Relaxed surfaces of BaGeGa2S6 (P1)

Miller indices refer to the conventional cell with roughly a = 12.5 Å, b = 6.3 Å, c = 6.4 Å, alpha = 99.5°, beta = 102.4°, gamma = 99.2°. A slab's termination, or an adsorbate's site, needn't be the most stable one. Unless it was free, the lattice is the bulk crystal's, which may come from another functional.

A (101) slab (6 Ba, 12 Ga, 6 Ge and 36 S atoms), relaxed in r2SCAN with the first 27 atoms held:
60
Lattice="6.3502 0 0 0.8201 15.0251 0 0 0 30.4968" pbc="T T F"
S 6.047 9.689 12.103
Ga 1.858 10.325 12.113
Ga 6.151 7.469 12.455
S 4.088 6.544 12.626
S 1.83 3.854 12.886
S 6.16 0.825 13.191
Ga 1.947 1.613 13.256
Ba 5.05 12.643 13.776
S 2.996 10.032 14.048
S 0.684 6.918 14.538
S 5.052 3.952 14.635
Ge 0.82 4.709 14.656
Ge 5.203 1.724 14.968
S 3.135 0.903 15.072
S 1.677 13.112 15.294
S 5.968 10.124 15.699
Ga 1.752 10.903 15.755
Ba 3.926 7.445 15.935
S 1.973 4.391 16.521
S 6.059 1.27 16.947
S 4.826 13.326 17.089
Ga 6.988 13.962 17.099
Ga 4.931 11.106 17.441
S 2.868 10.181 17.611
S 0.61 7.491 17.871
S 4.94 4.463 18.177
Ga 0.727 5.25 18.242
S 3.272 0.496 7.986
S 2.13 12.286 8.151
Ga 3.981 13.439 8.567
S 4.117 6.388 8.922
Ba 5.962 8.811 9.113
S 1.748 3.359 9.463
S 6.308 0.318 9.653
Ge 2.004 1.273 9.696
S 5.371 12.151 9.701
Ge 1.023 13.16 9.875
S 2.841 9.442 10.27
Ba 5.061 3.986 10.743
S 0.852 6.464 10.738
Ga 3.023 7.183 10.668
S 3.165 0.728 11.545
S 1.755 12.649 11.905
Ba 2.929 1.472 18.242
S 1.75 13.777 19.068
S 5.748 10.558 19.523
S 3.944 7.587 19.767
Ge 6.118 8.325 19.792
S 1.945 4.417 20.011
Ge 3.968 5.366 19.986
S 5.704 1.655 20.33
Ba 2.461 10.905 20.649
Ga 6.768 14.464 20.795
S 4.702 13.541 20.953
S 0.891 8.276 21.579
Ga 4.536 2.679 21.873
S 4.835 4.866 21.974
Ga 3.481 14.767 22.277
S 1.547 13.767 22.655
S 3.016 1.726 23.144
